Relaxed point defects in SrLa3Si4 (Imm2)

Each is one defect in a periodic cell, named by the atoms that it adds and removes. Nearby atoms may have rearranged, and its site needn't be the most stable one. Unless it was free, the lattice is the bulk crystal's, which may come from another functional.

One Sr vacancy (La24Si32Sr7, net moment 1.6 μB), relaxed in r2SCAN+rVV10:
63
Lattice="-9.1852 8.0012 0 0 -8.0012 11.3245 18.3703 -16.0024 22.6489" pbc="T T T"
Si -6.889 5.999 0.715
La -4.593 4.001 1.615
La 2.257 -1.988 4.023
Si -4.593 4.001 4.854
Si 0 0 4.987
Si 0 -1.985 6.409
Si -4.58 1.983 6.368
Sr 2.298 -4.01 7.305
La -2.296 0 7.273
La 4.608 -6.011 9.719
La -4.577 -1.99 9.719
La 0 -2.002 9.729
La 0 -6.07 9.823
Si -6.848 0 10.538
Si -2.283 0 10.523
Si -2.308 -4.015 10.614
Si 2.308 -4.015 10.614
Si -2.296 -5.999 12.04
Si 2.296 -5.999 12.04
Si -2.284 -2.031 12.057
Si 2.284 -2.031 12.057
Sr 4.632 -8.001 12.947
La 0 -4.027 12.939
La 4.593 -4.001 12.94
Sr 9.185 -8.001 12.966
La -2.257 -6.013 15.347
La 2.257 -6.013 15.347
La 6.894 -10.023 15.386
La 11.476 -10.023 15.386
Si 4.572 -8.001 16.24
Si 0 -4.014 16.198
Si 4.593 -4.001 16.179
Si 9.185 -8.001 16.276
Si 4.58 -9.985 17.692
Si 9.185 -9.974 17.728
Si 0 -6.016 17.733
Si 4.58 -6.018 17.692
Sr 6.888 -11.993 18.629
Sr 11.483 -11.993 18.629
La 2.296 -8.001 18.597
La 6.877 -8.001 18.598
La 13.763 -14.013 21.043
La 4.577 -9.991 21.043
La 9.185 -14.001 21.054
La 9.185 -9.932 21.148
Si 2.283 -8.001 21.847
Si 6.877 -11.987 21.938
Si 11.493 -11.987 21.938
Si 6.848 -8.001 21.863
Si 6.901 -13.971 23.382
Si 11.47 -13.971 23.382
Si 6.889 -10.003 23.364
Sr 13.738 -16.002 24.271
La 9.185 -11.975 24.264
La 16.114 -17.991 26.672
La 6.894 -13.981 26.71
La 11.476 -13.981 26.71
Si 9.185 -11.988 27.522
Si 13.798 -16.002 27.564
Si 13.791 -17.986 29.017
Si 9.185 -14.029 29.052
La 11.493 -16.002 29.922
Sr 16.073 -20.012 29.954

One La vacancy (La23Si32Sr8, net moment 1.7 μB), relaxed in r2SCAN+rVV10:
63
Lattice="-9.1852 8.0012 0 0 -8.0012 11.3245 18.3703 -16.0024 22.6489" pbc="T T T"
Si -6.874 5.974 0.747
Sr 0 -0.008 1.637
La 2.301 -2.027 4.063
Si 0 -0.027 4.903
Si 0 -1.966 6.393
Si -4.57 1.978 6.433
Sr 2.283 -3.997 7.303
La -2.256 0.013 7.308
La 0 -6.01 9.73
La -4.602 -1.994 9.724
La 0 -1.947 9.728
La 4.533 -6.013 9.752
Si -6.904 -0.013 10.535
Si -2.288 -3.981 10.604
Si 2.288 -3.981 10.604
Si -2.331 0.012 10.56
Si -2.302 -1.988 12.047
Si -2.277 -5.97 12.055
Si 2.277 -5.97 12.055
Si 6.816 -5.983 12.065
La 0 -3.98 12.93
Sr 4.573 -7.995 12.981
La -4.574 -3.997 12.956
La 4.574 -3.997 12.956
La 6.884 -10.012 15.393
La 11.487 -10.012 15.393
La -2.3 -5.994 15.383
La 2.3 -5.994 15.383
La 6.874 -6 15.383
Si -4.581 -4.008 16.224
Si 0 -4.003 16.161
Si 4.581 -4.008 16.224
Si 4.58 -8.006 16.301
Si 9.185 -8.005 16.255
Si 0 -6.044 17.601
Si 4.589 -9.993 17.741
Si 9.185 -9.991 17.702
Si 4.57 -6.023 17.757
La 2.256 -7.988 18.632
La 6.9 -8.009 18.608
Sr 6.947 -12.048 18.678
Sr 11.424 -12.048 18.678
La 4.602 -9.995 21.049
La 13.837 -14.014 21.077
La 9.185 -10.003 21.069
Si 2.331 -7.99 21.885
Si 6.904 -8.014 21.86
Si 6.873 -11.997 21.97
Si 11.497 -11.997 21.97
Si 11.554 -13.985 23.39
Si 2.302 -9.99 23.371
Si 6.874 -10.029 23.396
Sr 9.185 -15.938 24.182
La 9.185 -12.063 24.177
Sr 13.797 -15.996 24.306
La 16.07 -18.029 26.712
La 11.497 -14.001 26.707
Si 9.185 -12.018 27.48
Si 13.791 -16.008 27.626
Si 9.185 -14.023 29.023
Si 13.781 -17.994 29.065
La 11.471 -16.011 29.932
Sr 16.087 -20 29.952

One Si vacancy (La24Si31Sr8, net moment 0.7 μB), relaxed in r2SCAN+rVV10:
63
Lattice="-9.1852 8.0012 0 0 -8.0012 11.3245 18.3703 -16.0024 22.6489" pbc="T T T"
Si -6.885 5.979 0.732
Sr 0 -0.003 1.649
La 2.29 -2.036 4.063
Si 0 -0.082 4.959
Si 0 -2.046 6.345
Si -4.518 1.983 6.409
Sr 2.318 -4.003 7.301
La -2.243 -0.047 7.271
La 0 -6.026 9.725
La 4.61 -6.011 9.712
La -4.599 -1.997 9.71
La 0 -1.973 9.732
Si -6.883 -0.002 10.531
Si -2.309 -0.011 10.547
Si -2.305 -4.004 10.602
Si 2.305 -4.004 10.602
Si -2.299 -5.986 12.05
Si 2.299 -5.986 12.05
Si 6.871 -5.989 12.072
Si -2.305 -2.018 12.056
Si 2.305 -2.018 12.056
La -4.583 -4.006 12.949
La 0 -4.013 12.907
La 4.583 -4.006 12.949
Sr 4.573 -7.999 12.979
La 6.865 -9.971 15.382
La -2.217 -5.982 15.413
La 2.217 -5.982 15.413
La 6.857 -5.992 15.394
Si 0 -3.818 16.078
Si -4.559 -4.01 16.2
Si 4.559 -4.01 16.2
Si 4.554 -7.994 16.286
Si 4.597 -9.983 17.737
Si 9.185 -9.914 17.655
Si 4.518 -6.018 17.734
Sr 6.989 -12.002 18.593
Sr 11.381 -12.002 18.593
La 2.243 -8.048 18.596
La 6.881 -7.991 18.598
La 13.76 -14.013 21.037
La 4.599 -9.998 21.034
La 9.185 -9.999 21.052
La 9.185 -14.039 21.172
Si 6.883 -12.002 21.936
Si 11.488 -12.002 21.936
Si 2.309 -8.012 21.871
Si 6.883 -8.003 21.855
Si 11.499 -13.99 23.397
Si 6.885 -10.023 23.38
Sr 9.185 -15.993 24.3
Sr 13.797 -16 24.304
La 9.185 -12.017 24.26
La 11.506 -17.972 26.707
La 16.08 -18.038 26.712
La 11.514 -13.993 26.718
Si 9.185 -12.053 27.507
Si 13.816 -15.995 27.61
Si 9.185 -15.938 27.606
Si 9.185 -14.001 29.044
Si 13.773 -17.984 29.062
Sr 16.052 -20.005 29.95
La 11.489 -15.993 29.923
